Relaxed structures from a DFT study of these cases:
- Cu in place of one Ir atom 0.6 Å below the Si-terminated IrSi(011) surface; axes b < a < c
- Cu in place of one Ir atom 0.8 Å below the Si-terminated IrSi(011) surface; axes b < a < c
- Cu in place of one Ir atom 3.5 Å below the Si-terminated IrSi(011) surface; axes b < a < c

They can include metastable forms, forms that only their symmetry keeps from distorting, and reference structures, such as a clean host or a free molecule. Many lattices were held, and may come from another functional. Learned potentials proposed many of the starting structures, and made any amorphous part.

A slab (1 Cu, 31 Ir and 32 Si atoms), relaxed in rev-vdW-DF2 with the first 20 atoms held:
64
Lattice="9.0045 0 0 -2.1388 8.7468 0 0 0 24.1" pbc="T T F"
Si 1.628 0.965 5.5
Si 7.384 2.563 5.5
Si 5.061 5.339 5.5
Si 1.812 6.936 5.5
Ir 3.87 0.513 6.288
Ir 8.356 0.492 6.288
Ir 2.784 4.865 6.288
Ir 7.303 4.887 6.288
Ir 0.675 2.987 6.55
Ir 5.194 3.008 6.55
Ir -0.377 7.381 6.55
Ir 4.108 7.36 6.55
Si 6.166 0.937 7.338
Si 2.918 2.535 7.338
Si 0.594 5.311 7.338
Si 6.351 6.908 7.338
Si 2.835 0.018 8.418
Si 8.591 1.615 8.418
Si 6.268 4.391 8.418
Si 3.02 5.989 8.418
Ir -0.493 3.93 9.217
Ir 3.999 3.919 9.216
Ir -1.569 8.292 9.226
Ir 2.941 8.303 9.217
Ir 1.891 2.034 9.456
Ir 6.409 2.052 9.469
Ir 0.843 6.42 9.461
Ir 5.324 6.409 9.453
Si 4.14 1.578 10.27
Si 1.812 4.346 10.28
Si -1.426 5.954 10.272
Si 5.244 8.722 10.279
Si 4.298 4.991 11.345
Si 0.859 0.608 11.359
Si 7.543 3.396 11.354
Si 1.978 7.762 11.352
Ir 0.761 2.919 12.199
Ir 5.265 2.934 12.207
Ir -0.287 7.289 12.194
Ir 4.212 7.297 12.184
Ir 3.173 1.029 12.392
Ir 7.67 1.047 12.401
Ir 2.111 5.404 12.421
Ir 6.602 5.419 12.384
Si 3.056 3.329 13.146
Si 5.407 0.595 13.202
Si -0.171 4.972 13.215
Si 6.508 7.732 13.198
Si 5.63 4.028 14.335
Si 3.205 6.73 14.319
Si 0.026 8.429 14.347
Si -0.214 2.349 14.36
Ir 2.187 2.095 15.039
Ir 5.494 6.312 15.035
Ir 6.51 1.879 15.096
Ir 0.979 6.213 15.085
Ir 4.392 0.024 15.264
Ir 8.95 0.092 15.276
Ir 7.825 4.413 15.291
Cu 3.375 4.549 15.303
Si 4.354 2.323 15.938
Si 1.058 3.98 15.895
Si -1.226 6.764 15.865
Si 4.503 8.312 15.882

A slab (1 Cu, 31 Ir and 32 Si atoms), relaxed in rev-vdW-DF2 with the first 20 atoms held:
64
Lattice="9.0045 0 0 -2.1388 8.7468 0 0 0 24.1" pbc="T T F"
Si 1.628 0.965 5.5
Si 7.384 2.563 5.5
Si 5.061 5.339 5.5
Si 1.812 6.936 5.5
Ir 3.87 0.513 6.288
Ir 8.356 0.492 6.288
Ir 2.784 4.865 6.288
Ir 7.303 4.887 6.288
Ir 0.675 2.987 6.55
Ir 5.194 3.008 6.55
Ir -0.377 7.381 6.55
Ir 4.108 7.36 6.55
Si 6.166 0.937 7.338
Si 2.918 2.535 7.338
Si 0.594 5.311 7.338
Si 6.351 6.908 7.338
Si 2.835 0.018 8.418
Si 8.591 1.615 8.418
Si 6.268 4.391 8.418
Si 3.02 5.989 8.418
Ir -0.484 3.929 9.229
Ir 3.997 3.919 9.241
Ir -1.571 8.287 9.219
Ir 2.953 8.301 9.239
Ir 6.403 2.065 9.447
Ir 5.329 6.401 9.449
Ir 1.895 2.028 9.453
Ir 0.837 6.428 9.468
Si -1.435 5.96 10.246
Si 4.143 1.587 10.252
Si 1.81 4.352 10.262
Si 5.249 8.732 10.251
Si 0.812 0.637 11.346
Si 7.476 3.425 11.34
Si 4.244 5.015 11.365
Si 1.9 7.794 11.351
Ir 0.717 2.974 12.098
Ir 4.146 7.35 12.093
Ir 5.232 2.963 12.192
Ir -0.347 7.331 12.185
Ir 3.108 1.092 12.346
Ir 7.636 1.081 12.366
Ir 2.036 5.472 12.404
Ir 6.532 5.471 12.352
Si -0.238 4.987 13.13
Si 5.359 0.626 13.158
Si 3.003 3.382 13.195
Si 6.437 7.765 13.2
Si -0.186 2.389 14.298
Si 5.635 4.074 14.339
Si 3.246 6.764 14.296
Si 0.045 8.4 14.319
Ir 6.535 1.915 15.014
Ir 2.121 1.953 15.085
Cu 1.023 6.299 15.1
Ir 5.531 6.351 15.095
Ir 4.396 0.039 15.239
Ir 3.321 4.524 15.244
Ir 8.958 0.115 15.278
Ir -1.062 4.525 15.291
Si 4.353 2.433 15.834
Si 4.51 8.376 15.849
Si 1.103 3.915 15.896
Si -1.278 6.789 15.904

A slab (1 Cu, 31 Ir and 32 Si atoms), relaxed in rev-vdW-DF2 with the first 20 atoms held:
64
Lattice="9.0045 0 0 -2.1388 8.7468 0 0 0 24.1" pbc="T T F"
Si 1.628 0.965 5.5
Si 7.384 2.563 5.5
Si 5.061 5.339 5.5
Si 1.812 6.936 5.5
Ir 3.87 0.513 6.288
Ir 8.356 0.492 6.288
Ir 2.784 4.865 6.288
Ir 7.303 4.887 6.288
Ir 0.675 2.987 6.55
Ir 5.194 3.008 6.55
Ir -0.377 7.381 6.55
Ir 4.108 7.36 6.55
Si 6.166 0.937 7.338
Si 2.918 2.535 7.338
Si 0.594 5.311 7.338
Si 6.351 6.908 7.338
Si 2.835 0.018 8.418
Si 8.591 1.615 8.418
Si 6.268 4.391 8.418
Si 3.02 5.989 8.418
Ir -0.487 3.929 9.204
Ir 4.01 3.925 9.249
Ir -1.563 8.281 9.225
Ir 2.923 8.319 9.244
Ir 1.898 2.038 9.473
Ir 6.425 2.043 9.451
Ir 0.842 6.416 9.458
Ir 5.315 6.419 9.465
Si 4.148 1.605 10.243
Si 1.798 4.342 10.295
Si -1.427 5.942 10.257
Si 5.248 8.725 10.274
Si 0.847 0.634 11.334
Si 1.999 7.695 11.347
Si 7.577 3.39 11.354
Si 4.285 5.026 11.368
Ir 5.206 2.858 12.099
Ir -0.259 7.383 12.145
Ir 0.837 2.893 12.238
Ir 4.208 7.324 12.261
Cu 3.121 1.046 12.426
Ir 7.669 1.081 12.38
Ir 2.084 5.443 12.415
Ir 6.623 5.405 12.372
Si 3.093 3.372 13.182
Si -0.172 4.963 13.246
Si 6.537 7.75 13.185
Si 5.466 0.671 13.278
Si 5.647 3.947 14.32
Si -0.196 2.306 14.382
Si 3.219 6.688 14.397
Si 0.05 8.315 14.359
Ir 2.144 1.914 14.947
Ir 5.561 6.297 14.984
Ir 0.979 6.187 15.127
Ir 6.572 1.821 15.172
Ir 4.397 0.007 15.286
Ir 8.985 0.037 15.285
Ir 3.42 4.418 15.269
Ir 7.857 4.352 15.327
Si 4.363 2.346 15.873
Si 1.133 3.897 15.865
Si -1.216 6.701 15.891
Si 4.551 8.275 15.871
